Relaxed point defects in CaAu3Nb5Ta6O30 (R3)

Each is one defect in a periodic cell, named by the atoms that it adds and removes. Nearby atoms may have rearranged, and its site needn't be the most stable one. Unless it was free, the lattice is the bulk crystal's, which may come from another functional.

One O vacancy (Au9Ca3Nb15O89Ta18, charge +2), loosely relaxed in r2SCAN:
134
Lattice="-9.377 -5.4138 0 0 -10.8276 0 -3.1257 1.8046 16.4841" pbc="T T T"
O -8.61 -6.865 0.07
Nb -7.192 -5.447 0.157
O -6.309 -3.594 0.333
O -9.372 -9.086 0.449
O -3.09 -8.984 0.415
O -4.047 -3.084 1.793
O -7.828 -12.745 1.947
O -3.784 -11.25 1.924
O -0.894 -8.535 1.886
O -7.074 -8.425 1.914
O -4.686 -7.236 1.918
O -6.889 -5.795 2.022
O -0.656 -5.826 1.971
O -1.632 -1.957 1.963
Au -7.789 -9.876 3.121
Au -4.701 -4.473 3.137
Nb -9.469 -12.787 3.216
Au -6.256 -12.606 3.227
Au -4.645 -9.946 3.211
Au -1.573 -9.949 3.177
Au -9.395 -7.218 3.199
Au -3.12 -7.165 3.212
Au -1.575 -4.52 3.227
Nb -6.137 -7.384 3.335
Au -7.794 -4.496 3.282
Nb -3.226 -1.935 3.259
O -8.483 -11.297 4.388
O -7.78 -7.077 4.426
O -2.289 -0.536 4.438
O -8.664 -14.005 4.536
O -1.564 -7.101 4.516
O -5.34 -5.899 4.459
O -2.458 -3.236 4.531
O -4.734 -12.505 4.559
O -5.463 -8.706 4.59
O -9.364 -5.401 5.957
O -3.145 -5.429 6.101
O -6.256 -10.807 6.173
Ta -8.312 -10.825 6.286
O -8.139 -8.964 6.298
O -10.272 -10.422 6.439
O -6.946 -13.312 6.474
O -3.731 -10.237 6.458
O -1.426 -9 6.494
O -10.257 -7.548 6.474
Ta -8.264 -7.003 6.452
Ta -5.108 -5.686 6.549
O -7.062 -5.071 6.483
O -4.602 -3.668 6.53
Ta -8.558 -3.64 6.546
Ta -1.918 -0.211 6.474
O -9.277 -12.572 6.646
Ta -5.186 -9.073 6.599
O -3.867 -7.593 6.553
O -6.268 -7.338 6.636
Ta -1.899 -6.979 6.574
Ta -2.405 -3.595 6.584
Ta -5.229 -1.736 6.566
O -3.206 -1.765 6.699
O -7.99 -10.951 8.247
O -8.298 -6.79 8.339
O -5.547 -9.27 8.429
O -2.005 -6.802 8.444
O -4.876 -5.637 8.412
O -8.735 -3.77 8.418
O -5.24 -1.356 8.425
O -1.731 -0.228 8.375
O -2.347 -3.825 8.453
Ta -8.147 -11.004 10.029
O -6.155 -7.169 10.108
O -3.124 -1.916 10.107
O -9.422 -12.532 10.174
O -7.654 -8.991 10.237
Ta -8.136 -6.966 10.22
O -10.873 -14.492 10.319
O -3.981 -10.509 10.349
Ta -5.445 -9.049 10.33
O -10.09 -7.572 10.283
Ta -2.103 -7.194 10.322
Ta -5.153 -5.393 10.304
O -7.131 -4.981 10.306
Ta -8.607 -3.555 10.308
Ta -1.999 -3.632 10.343
O -7.125 -2.12 10.277
Ta -5.114 -1.59 10.322
Ta -1.988 -0.26 10.256
O -3.839 -7.896 10.372
O -4.979 -3.534 10.379
O -9.872 -10.197 10.539
O -3.099 -5.395 10.612
O -9.379 -5.407 10.742
O -6.341 -10.84 10.922
O -7.886 -7.025 12.235
O -11.484 -5.95 12.248
O -5.21 -5.856 12.235
O -11.029 -12.391 12.258
O -5.559 -8.739 12.303
O -2.456 -3.378 12.251
O -8.782 -3.282 12.29
O -4.761 -1.606 12.316
Nb -6.259 -7.189 13.252
Ca -9.387 -5.491 13.316
Nb -3.113 -1.829 13.304
Ca -3.133 -5.374 13.377
Nb -9.638 -12.893 13.545
Ca -6.034 -10.744 13.484
O -7.918 -12.254 14.305
O -6.834 -8.66 14.532
O -10.836 -6.983 14.529
O -4.602 -6.947 14.505
O -7.255 -5.9 14.501
O -10.24 -3.483 14.538
O -10.503 -11.36 14.564
O -3.662 -3.342 14.583
O -4.033 -0.514 14.559
O -6.264 -10.843 15.885
O -9.388 -5.359 16.071
O -3.128 -5.427 16.165
O -7.805 -3.543 16.285
Nb -7.472 -1.624 16.305
O -8.543 -10.386 16.393
O -4.778 -9.082 16.445
Nb -7.075 -8.986 16.422
O -8.535 -7.582 16.438
Nb -4.268 -7.144 16.353
Nb -10.532 -7.024 16.407
Nb -7.394 -5.585 16.383
O -5.471 -2.171 16.386
O -11.825 -13.265 16.476
Nb -10.476 -10.878 16.463
O -10.767 -8.986 16.463
O -5.545 -4.867 16.451
Nb -4.069 -3.619 16.46
Nb -4.296 -0.263 16.469

One Ca vacancy (Au9Ca2Nb15O90Ta18, charge -2), relaxed in r2SCAN:
134
Lattice="-9.377 -5.4138 0 0 -10.8276 0 -3.1257 1.8046 16.4841" pbc="T T T"
O -8.595 -14.881 0.001
O -7.801 -10.831 0.005
O -2.348 -6.758 0
O -3.123 -9.026 0.45
O -9.384 -9.021 0.458
O -6.249 -3.597 0.461
O -3.79 -11.238 1.936
O -4.702 -7.337 1.941
O -4.001 -3.073 1.942
O -1.59 -1.929 1.936
O -7.841 -12.754 1.951
O -7.13 -8.503 1.951
O -0.881 -8.491 1.955
O -6.926 -5.815 1.956
O -0.666 -5.825 1.952
Nb -9.366 -12.63 3.245
Au -6.264 -12.638 3.217
Au -7.818 -9.917 3.227
Au -4.692 -9.94 3.211
Au -1.56 -9.917 3.224
Au -9.39 -7.223 3.211
Nb -6.232 -7.223 3.227
Au -3.135 -7.222 3.22
Au -7.822 -4.519 3.231
Au -4.684 -4.501 3.213
Au -1.569 -4.526 3.218
Nb -3.111 -1.793 3.253
O -8.706 -14.052 4.52
O -4.694 -12.518 4.496
O -8.495 -11.329 4.517
O -5.565 -8.641 4.509
O -7.82 -7.102 4.496
O -1.572 -7.103 4.509
O -5.367 -5.909 4.508
O -2.445 -3.226 4.508
O -2.241 -0.499 4.514
O -6.249 -10.83 6.073
O -9.377 -5.414 6.085
O -3.123 -5.413 6.076
O -7.023 -13.089 6.47
Ta -8.224 -10.981 6.533
O -10.154 -10.368 6.484
O -3.904 -10.373 6.475
O -7.838 -9.028 6.471
Ta -5.378 -9.037 6.524
O -1.592 -9.027 6.485
O -10.149 -7.677 6.473
O -3.896 -7.677 6.476
Ta -8.246 -7.056 6.52
Ta -1.998 -7.054 6.524
Ta -5.102 -5.566 6.517
O -7.029 -4.957 6.484
Ta -8.502 -3.621 6.533
O -4.719 -3.614 6.471
Ta -2.249 -3.622 6.523
Ta -5.123 -1.639 6.528
Ta -1.975 -0.151 6.541
O -9.379 -12.632 6.672
O -6.248 -7.219 6.661
O -3.126 -1.809 6.662
O -7.948 -11.074 8.384
O -5.605 -9.229 8.379
O -8.301 -6.791 8.378
O -2.067 -6.77 8.384
O -4.825 -5.659 8.38
O -8.723 -3.793 8.388
O -2.482 -3.812 8.382
O -5.19 -1.36 8.378
O -1.725 -0.251 8.389
O -9.374 -12.626 10.041
O -6.243 -7.225 10.039
O -3.131 -1.807 10.043
O -10.979 -14.436 10.329
Ta -8.256 -10.957 10.291
O -10.157 -10.352 10.307
O -3.895 -10.364 10.29
O -7.881 -9.023 10.292
Ta -5.34 -9.024 10.284
O -10.162 -7.67 10.328
O -3.882 -7.687 10.309
Ta -8.253 -7.068 10.293
Ta -1.985 -7.078 10.282
Ta -5.119 -5.563 10.275
O -7.011 -4.953 10.323
Ta -8.475 -3.616 10.301
O -4.719 -3.617 10.309
Ta -2.246 -3.604 10.281
O -7.006 -2.28 10.297
Ta -5.12 -1.66 10.289
Ta -1.974 -0.146 10.309
O -9.368 -5.411 10.612
O -6.253 -10.822 10.667
O -3.124 -5.417 10.674
O -11.017 -12.37 12.245
O -8.342 -11.29 12.243
O -5.601 -8.789 12.238
O -7.821 -7.049 12.204
O -11.568 -5.937 12.214
O -5.198 -5.932 12.241
O -2.532 -3.359 12.244
O -8.737 -3.258 12.206
O -4.806 -1.579 12.245
Nb -9.367 -12.661 13.275
Nb -6.27 -7.218 13.264
Nb -3.109 -1.79 13.271
Ca -6.254 -10.827 13.354
Ca -3.126 -5.414 13.39
O -10.396 -11.285 14.525
O -6.822 -8.752 14.529
O -4.584 -7.001 14.535
O -3.773 -3.358 14.535
O -7.764 -1.531 14.532
O -4.166 -0.532 14.525
O -11 -7.055 14.579
O -7.143 -5.982 14.562
O -9.989 -3.189 14.581
O -6.249 -10.826 16.068
O -9.375 -5.413 16.129
O -3.127 -5.414 16.08
Nb -10.495 -10.994 16.4
Nb -7.116 -8.996 16.412
O -8.59 -7.663 16.414
Nb -10.535 -7.052 16.39
Nb -4.277 -7.077 16.411
Nb -7.38 -5.592 16.371
O -11.719 -4.972 16.423
Nb -10.225 -3.593 16.396
O -7.818 -3.6 16.422
Nb -4 -3.587 16.412
Nb -7.416 -1.648 16.421
Nb -4.239 -0.178 16.406
O -8.588 -10.37 16.455
O -4.667 -9.033 16.459
O -5.48 -2.249 16.454

One Ta vacancy (Au9Ca3Nb15O90Ta17, charge -5), relaxed in r2SCAN:
134
Lattice="-9.377 -5.4138 0 0 -10.8276 0 -3.1257 1.8046 16.4841" pbc="T T T"
O -9.372 -9.012 0.432
O -3.135 -9.027 0.447
O -6.244 -3.617 0.383
O -7.846 -12.77 1.903
O -7.134 -8.455 1.891
O -0.886 -8.457 1.924
O -6.932 -5.801 1.894
O -0.647 -5.828 1.917
O -3.988 -3.093 1.899
O -1.555 -1.905 1.92
O -3.78 -11.25 1.958
O -4.749 -7.338 1.963
Au -6.261 -12.623 3.154
Au -7.808 -9.877 3.164
Au -4.681 -9.921 3.206
Au -1.554 -9.896 3.191
Au -9.384 -7.196 3.229
Au -3.15 -7.228 3.202
Nb -6.364 -7.146 3.247
Au -7.815 -4.521 3.188
Au -4.678 -4.502 3.176
Au -1.558 -4.542 3.194
Nb -3.107 -1.913 3.209
Nb -9.269 -12.645 3.33
O -4.69 -12.511 4.439
O -8.51 -11.274 4.431
O -5.602 -8.601 4.447
O -1.561 -7.111 4.439
O -8.647 -14.085 4.54
O -5.402 -5.874 4.482
O -2.407 -3.242 4.502
O -2.203 -0.514 4.455
O -7.853 -7.079 4.553
O -6.241 -10.839 6.061
O -9.382 -5.404 6.147
O -3.112 -5.397 6.057
O -3.915 -10.333 6.395
O -1.627 -9.002 6.44
O -3.939 -7.602 6.416
O -4.708 -3.609 6.409
O -7.012 -13.091 6.498
O -10.181 -10.423 6.536
O -7.743 -9.008 6.512
Ta -5.434 -9.015 6.491
O -10.094 -7.755 6.462
Ta -5.072 -5.575 6.531
Ta -2.227 -3.624 6.546
Ta -5.109 -1.64 6.488
Ta -2.017 -0.094 6.481
O -9.374 -12.661 6.591
Ta -8.257 -7.062 6.612
Ta -1.98 -7.015 6.552
O -7.022 -4.94 6.551
Ta -8.493 -3.629 6.635
O -3.104 -1.787 6.58
Ta -8.188 -11.017 6.711
O -6.257 -7.182 6.682
O -5.53 -9.204 8.342
O -5.105 -1.366 8.33
O -1.743 -0.23 8.341
O -7.953 -11.119 8.415
O -2.067 -6.918 8.386
O -8.375 -6.787 8.437
O -4.792 -5.583 8.376
O -2.527 -3.741 8.362
O -8.71 -3.674 8.487
O -6.272 -7.183 9.998
O -10.502 -10.586 10.123
O -3.034 -1.736 10.134
O -11.307 -14.373 10.206
O -4.007 -10.407 10.231
O -6.785 -2.396 10.217
Ta -2.001 0.032 10.244
Ta -5.574 -9.075 10.281
O -7.62 -9.009 10.333
O -4.013 -7.498 10.331
Ta -8.305 -7.27 10.339
Ta -5.078 -5.631 10.304
Ta -2.34 -3.694 10.309
O -4.509 -3.612 10.281
Ta -5.029 -1.51 10.262
O -10.082 -7.932 10.371
Ta -2.015 -6.951 10.39
O -6.925 -4.977 10.405
Ta -8.208 -3.547 10.414
O -9.427 -5.34 10.694
O -9.468 -12.848 10.773
O -6.188 -10.879 10.876
O -3.22 -5.407 11.027
O -5.583 -8.689 12.279
O -7.938 -7.022 12.282
O -11.517 -5.806 12.26
O -5.335 -5.838 12.34
O -2.394 -3.335 12.323
O -4.757 -1.682 12.289
O -11.286 -12.502 12.4
O -8.337 -3.46 12.402
O -8.532 -11.062 12.56
Nb -9.367 -12.597 12.9
Ca -6.339 -10.804 13.179
Nb -3.092 -1.793 13.21
Nb -6.257 -7.194 13.3
Ca -9.348 -5.392 13.288
Ca -3.185 -5.409 13.429
O -10.01 -3.341 14.443
O -10.376 -11.387 14.495
O -10.862 -6.949 14.526
O -7.722 -1.679 14.46
O -4.137 -0.495 14.511
O -6.849 -8.755 14.564
O -4.681 -6.969 14.579
O -7.314 -5.974 14.58
O -3.704 -3.276 14.567
O -3.161 -5.406 16.014
O -6.221 -10.817 16.08
O -9.378 -5.449 16.069
Nb -10.527 -11.057 16.303
Nb -10.179 -3.589 16.269
Nb -7.432 -1.612 16.268
O -11.69 -13.041 16.423
O -8.565 -10.444 16.402
O -10.904 -9.054 16.401
Nb -7.121 -9.018 16.43
Nb -10.53 -7.128 16.393
O -11.718 -4.916 16.397
O -5.517 -4.927 16.449
O -7.872 -3.617 16.439
Nb -4.039 -3.573 16.436
O -5.498 -2.258 16.416
Nb -4.195 -0.151 16.362
O -4.641 -9.011 16.451
O -8.616 -7.728 16.474
Nb -4.266 -7.081 16.465
Nb -7.384 -5.577 16.459

One Nb vacancy (Au9Ca3Nb14O90Ta18, charge -5), loosely relaxed in r2SCAN:
134
Lattice="-9.377 -5.4138 0 0 -10.8276 0 -3.1257 1.8046 16.4841" pbc="T T T"
Nb -4.315 -7.417 0.025
Nb -7.368 -8.787 0.098
Nb -7.045 -5.448 0.061
O -3.001 -9.006 0.338
O -6.306 -14.355 0.37
O -9.393 -9.131 0.388
O -4.548 -7.334 1.844
O -7.829 -12.697 1.937
O -3.71 -11.213 1.898
O -7.16 -8.604 1.9
O -0.802 -8.545 1.883
O -0.7 -5.871 1.94
O -6.974 -5.7 1.866
O -4.034 -3.035 1.91
O -1.606 -1.985 1.932
Au -4.673 -9.91 3.143
Au -9.354 -7.219 3.147
Au -4.699 -4.522 3.141
Au -6.263 -12.615 3.232
Au -1.533 -9.917 3.187
Au -1.541 -4.522 3.208
Nb -9.42 -12.719 3.264
Au -7.772 -9.88 3.312
Au -3.191 -7.216 3.293
Au -7.765 -4.572 3.313
Nb -3.183 -1.748 3.281
O -8.476 -11.387 4.502
O -1.579 -7.087 4.535
O -2.396 -3.185 4.485
O -4.706 -1.735 4.542
O -2.28 -0.442 4.52
O -8.721 -14.092 4.561
O -5.459 -8.81 4.586
O -7.97 -7.053 4.557
O -5.281 -5.777 4.557
O -6.236 -10.928 6.13
O -3.092 -5.321 6.11
O -9.488 -5.419 6.17
Ta -5.497 -9.016 6.418
Ta -8.203 -7.044 6.384
Ta -5.112 -5.616 6.383
O -7.098 -13.089 6.52
O -10.122 -10.451 6.473
O -3.943 -10.308 6.538
O -7.697 -9.09 6.473
O -1.674 -8.963 6.491
O -10.013 -7.839 6.486
O -3.932 -7.544 6.493
O -7.116 -5.002 6.491
O -4.868 -3.629 6.528
Ta -2.119 -3.585 6.505
Ta -8.177 -11.091 6.552
Ta -2.024 -6.962 6.554
Ta -8.564 -3.678 6.578
O -3.101 -1.815 6.64
Ta -5.131 -1.739 6.596
Ta -2.111 -0.025 6.552
O -9.405 -12.675 6.706
O -6.265 -7.206 6.772
O -7.99 -11.101 8.425
O -5.576 -9.26 8.425
O -8.382 -6.761 8.388
O -2.048 -6.74 8.427
O -4.798 -5.609 8.391
O -8.772 -3.808 8.443
O -2.429 -3.771 8.369
O -5.17 -1.394 8.423
O -1.777 -0.215 8.399
O -9.364 -12.644 10.103
O -6.273 -7.23 10.08
O -3.131 -1.782 10.06
Ta -8.283 -7.028 10.199
Ta -5.072 -5.618 10.2
O -11.096 -14.438 10.344
Ta -8.326 -10.889 10.329
O -10.187 -10.317 10.32
O -7.912 -8.991 10.301
Ta -5.38 -9.042 10.254
O -10.206 -7.621 10.332
O -3.931 -7.635 10.299
Ta -1.99 -7.11 10.307
O -6.998 -4.983 10.29
Ta -8.383 -3.594 10.321
O -4.601 -3.619 10.325
Ta -2.321 -3.596 10.278
O -6.919 -2.367 10.339
Ta -1.989 -0.151 10.312
O -3.922 -10.396 10.375
Ta -5.095 -1.636 10.366
O -6.295 -10.835 10.678
O -9.379 -5.365 10.698
O -3.111 -5.434 10.715
O -8.358 -11.317 12.228
O -5.656 -8.764 12.241
O -7.939 -6.971 12.236
O -8.727 -3.344 12.241
O -11.033 -12.379 12.257
O -11.482 -5.899 12.261
O -5.216 -5.87 12.256
O -2.5 -3.348 12.253
O -4.763 -1.575 12.268
Nb -6.294 -7.133 13.218
Ca -6.237 -10.814 13.34
Ca -3.129 -5.399 13.332
Nb -9.421 -12.67 13.367
Ca -9.362 -5.423 13.404
Nb -3.029 -1.828 13.389
O -10.402 -11.285 14.532
O -6.833 -8.734 14.49
O -10.871 -7.055 14.485
O -4.538 -7.012 14.486
O -7.185 -5.945 14.477
O -3.746 -3.38 14.548
O -10.015 -3.283 14.455
O -7.773 -1.532 14.497
O -4.129 -0.551 14.523
O -9.376 -5.413 15.9
O -6.234 -10.839 15.972
O -3.107 -5.417 16.137
Nb -4.154 -7.194 16.323
O -11.757 -13.285 16.354
Nb -10.449 -10.832 16.426
O -4.705 -9.109 16.446
O -10.706 -8.97 16.412
Nb -7.001 -8.96 16.357
O -8.478 -7.579 16.441
O -11.688 -5.11 16.449
O -5.598 -4.826 16.387
O -7.932 -3.556 16.399
Nb -4.136 -3.649 16.433
Nb -7.472 -1.588 16.421
Nb -4.251 -0.285 16.444
O -8.494 -10.371 16.45
O -5.507 -2.195 16.459

One Au vacancy (Au8Ca3Nb15O90Ta18, charge -1), loosely relaxed in r2SCAN:
134
Lattice="-9.377 -5.4138 0 0 -10.8276 0 -3.1257 1.8046 16.4841" pbc="T T T"
O -8.591 -6.742 0.04
Nb -7.385 -8.843 0.059
O -6.265 -3.584 0.409
O -9.379 -9.013 0.454
O -3.12 -9.01 0.453
O -7.854 -12.747 1.914
O -0.876 -8.499 1.947
O -4.683 -7.294 1.939
O -0.662 -5.823 1.929
O -6.775 -5.72 1.948
O -4.052 -3.152 1.925
O -3.791 -11.263 1.955
O -7.111 -8.425 1.967
O -1.614 -1.959 1.967
Au -6.284 -12.633 3.194
Au -1.574 -9.952 3.202
Au -7.792 -9.882 3.214
Au -4.695 -9.944 3.211
Au -9.386 -7.225 3.213
Au -3.125 -7.237 3.221
Au -1.606 -4.563 3.212
Au -7.77 -4.49 3.203
Nb -3.258 -2.011 3.211
Nb -9.378 -12.624 3.256
Nb -6.104 -6.997 3.338
O -8.693 -14.056 4.498
O -8.491 -11.314 4.492
O -5.569 -8.614 4.478
O -7.792 -7.07 4.471
O -1.566 -7.105 4.513
O -5.299 -5.808 4.527
O -2.572 -3.345 4.502
O -4.75 -1.767 4.509
O -2.265 -0.57 4.456
O -6.259 -10.833 6.074
O -9.379 -5.427 6.058
O -3.121 -5.432 6.125
O -3.924 -10.393 6.442
O -7.835 -9.031 6.446
O -10.159 -7.694 6.418
Ta -1.997 -0.178 6.419
O -7.036 -13.089 6.477
Ta -8.233 -10.991 6.519
O -10.147 -10.371 6.483
Ta -5.389 -9.03 6.485
O -1.586 -9.047 6.454
O -3.891 -7.709 6.466
Ta -8.247 -7.064 6.483
Ta -2.009 -7.08 6.535
Ta -5.107 -5.537 6.526
O -7.042 -4.955 6.474
Ta -8.52 -3.632 6.516
O -4.734 -3.616 6.532
Ta -2.253 -3.638 6.54
O -3.138 -1.827 6.647
Ta -5.136 -1.634 6.55
O -9.384 -12.641 6.665
O -6.251 -7.212 6.668
O -1.738 -0.261 8.333
O -7.962 -11.075 8.383
O -5.596 -9.221 8.368
O -8.321 -6.797 8.359
O -2.06 -6.791 8.396
O -4.826 -5.679 8.402
O -8.731 -3.81 8.385
O -2.471 -3.811 8.399
O -5.191 -1.367 8.406
O -9.373 -12.633 10.067
O -6.25 -7.23 10.066
O -3.127 -1.815 10.065
Ta -1.982 -0.157 10.209
O -10.983 -14.447 10.304
Ta -8.249 -10.962 10.277
O -10.147 -10.358 10.328
O -3.89 -10.37 10.299
O -7.869 -9.024 10.305
Ta -5.347 -9.036 10.254
O -10.148 -7.677 10.302
O -3.892 -7.693 10.328
Ta -8.243 -7.072 10.252
Ta -1.995 -7.093 10.292
Ta -5.117 -5.563 10.283
O -7.021 -4.957 10.31
Ta -8.475 -3.607 10.276
O -4.727 -3.617 10.347
Ta -2.231 -3.61 10.304
O -7.011 -2.282 10.332
Ta -5.113 -1.665 10.318
O -6.253 -10.826 10.675
O -9.373 -5.414 10.653
O -3.122 -5.419 10.706
O -8.337 -11.333 12.241
O -5.651 -8.777 12.236
O -7.903 -6.979 12.241
O -11.45 -5.919 12.22
O -8.774 -3.358 12.243
O -11.015 -12.396 12.252
O -5.222 -5.935 12.252
O -2.496 -3.33 12.258
O -4.746 -1.529 12.263
Nb -9.358 -12.631 13.292
Nb -6.264 -7.247 13.279
Nb -3.064 -1.757 13.323
Ca -6.237 -10.826 13.42
Ca -9.387 -5.424 13.394
Ca -3.132 -5.403 13.376
O -10.39 -11.339 14.517
O -4.653 -6.979 14.54
O -7.269 -5.934 14.529
O -9.971 -3.316 14.543
O -3.722 -3.311 14.533
O -7.78 -1.546 14.534
O -6.833 -8.722 14.557
O -10.911 -6.924 14.581
O -4.118 -0.504 14.563
O -6.251 -10.83 16.045
O -3.123 -5.403 16.034
O -9.373 -5.397 16.067
O -11.735 -13.079 16.43
Nb -10.489 -10.965 16.405
O -8.598 -10.349 16.445
O -10.925 -8.999 16.444
Nb -4.279 -7.056 16.425
Nb -7.361 -5.582 16.411
O -5.466 -4.956 16.44
Nb -10.251 -3.573 16.431
O -7.788 -3.6 16.422
Nb -3.984 -3.572 16.413
O -5.465 -2.249 16.445
Nb -7.108 -9.002 16.471
O -4.683 -9.017 16.474
O -8.58 -7.652 16.461
Nb -7.405 -1.672 16.45
Nb -4.252 -0.159 16.466

One interstitial Ca atom (Au9Ca4Nb15O90Ta18, charge +2), loosely relaxed in r2SCAN:
136
Lattice="-9.377 -5.4138 0 0 -10.8276 0 -3.1257 1.8046 16.4841" pbc="T T T"
Nb -4.016 -10.795 0.025
Nb -7.415 -8.857 0.016
O -9.403 -9.019 0.439
O -3.166 -8.975 0.415
O -6.244 -3.663 0.367
O -7.853 -12.806 1.933
O -3.789 -11.234 1.946
O -0.877 -8.495 1.893
O -4.757 -7.332 1.921
O -0.671 -5.852 1.933
O -6.938 -5.834 1.862
O -4 -3.065 1.922
O -1.61 -1.909 1.904
O -7.168 -8.47 1.961
Au -6.266 -12.637 3.197
Au -7.815 -9.937 3.205
Au -4.727 -9.939 3.201
Au -1.568 -9.905 3.174
Au -9.412 -7.225 3.184
Au -3.176 -7.244 3.197
Au -7.817 -4.548 3.163
Au -4.696 -4.477 3.215
Au -1.556 -4.54 3.215
Nb -9.447 -12.692 3.293
Nb -6.243 -7.086 3.272
Nb -3.042 -1.862 3.305
O -8.66 -14.102 4.51
O -4.681 -12.532 4.467
O -8.526 -11.358 4.472
O -5.598 -8.601 4.462
O -7.872 -7.107 4.507
O -1.615 -7.141 4.499
O -5.38 -5.864 4.53
O -2.417 -3.247 4.526
O -2.243 -0.455 4.511
O -6.271 -10.835 6.04
O -3.129 -5.415 6.041
O -9.39 -5.409 6.17
O -7.014 -12.99 6.469
Ta -8.229 -11.106 6.515
O -10.208 -10.51 6.507
O -4.026 -10.418 6.465
O -7.748 -9.093 6.461
Ta -5.519 -8.991 6.478
O -1.857 -8.967 6.481
O -10.1 -7.91 6.483
O -4.01 -7.562 6.498
Ta -8.371 -7.187 6.499
O -6.859 -4.79 6.488
Ta -8.339 -3.657 6.509
O -4.555 -3.587 6.511
Ta -5.041 -1.563 6.511
Ta -2.047 0.004 6.499
O -9.396 -12.74 6.641
Ta -2.003 -6.989 6.569
Ta -5.049 -5.614 6.595
Ta -2.335 -3.65 6.605
O -6.341 -7.166 6.662
O -3.054 -1.764 6.66
O -8 -11.067 8.392
O -5.592 -9.198 8.377
O -8.323 -6.82 8.375
O -2.092 -6.806 8.439
O -8.691 -3.788 8.381
O -5.2 -1.4 8.395
O -1.766 -0.234 8.375
O -4.835 -5.602 8.455
O -2.44 -3.836 8.467
O -9.452 -12.589 10.145
O -6.176 -7.165 10.153
O -3.166 -1.922 10.157
Ta -2.002 -0.274 10.248
O -10.868 -14.506 10.322
Ta -8.187 -11.004 10.291
O -3.956 -10.5 10.301
O -7.698 -8.998 10.295
Ta -5.432 -9.047 10.253
O -10.148 -7.579 10.312
Ta -2.104 -7.191 10.318
Ta -8.175 -6.988 10.258
Ta -5.177 -5.418 10.342
O -7.157 -5.003 10.305
Ta -8.642 -3.584 10.263
O -7.121 -2.143 10.307
Ta -5.143 -1.587 10.288
O -9.992 -10.222 10.405
O -3.842 -7.902 10.372
O -5.005 -3.559 10.423
Ta -2.079 -3.647 10.357
O -3.14 -5.428 10.687
O -6.244 -10.81 10.832
O -9.413 -5.419 10.765
O -11.029 -12.459 12.265
O -8.364 -11.286 12.306
O -5.584 -8.701 12.275
O -7.926 -7.006 12.281
O -11.568 -5.929 12.259
O -5.325 -5.66 12.34
O -8.531 -3.369 12.319
O -2.47 -3.393 12.295
O -4.933 -1.745 12.356
Nb -9.366 -12.608 13.277
Nb -6.291 -7.257 13.287
Ca -6.255 -3.591 13.304
Nb -3.135 -1.825 13.296
Ca -6.265 -10.732 13.415
Ca -9.468 -5.471 13.38
Ca -3.066 -5.466 13.431
O -10.298 -11.406 14.549
O -4.645 -6.974 14.493
O -7.216 -5.661 14.455
O -9.987 -3.356 14.492
O -3.99 -3.388 14.46
O -7.605 -1.762 14.462
O -4.154 -0.497 14.493
O -6.905 -8.607 14.556
O -11.005 -7.041 14.567
O -6.305 -10.793 15.949
O -9.399 -5.422 16.004
O -3.093 -5.431 15.958
O -11.772 -13.103 16.406
O -11.022 -9.032 16.443
O -4.754 -9.012 16.436
O -8.652 -7.706 16.45
Nb -4.331 -7.053 16.381
Nb -7.377 -5.524 16.401
O -11.773 -4.98 16.424
O -5.413 -4.983 16.448
Nb -10.346 -3.595 16.353
Nb -3.935 -3.608 16.435
O -5.441 -2.187 16.437
Nb -7.389 -1.637 16.433
Nb -4.298 -0.188 16.375
Nb -10.496 -11.014 16.476
O -8.615 -10.391 16.454
O -7.667 -3.61 16.471
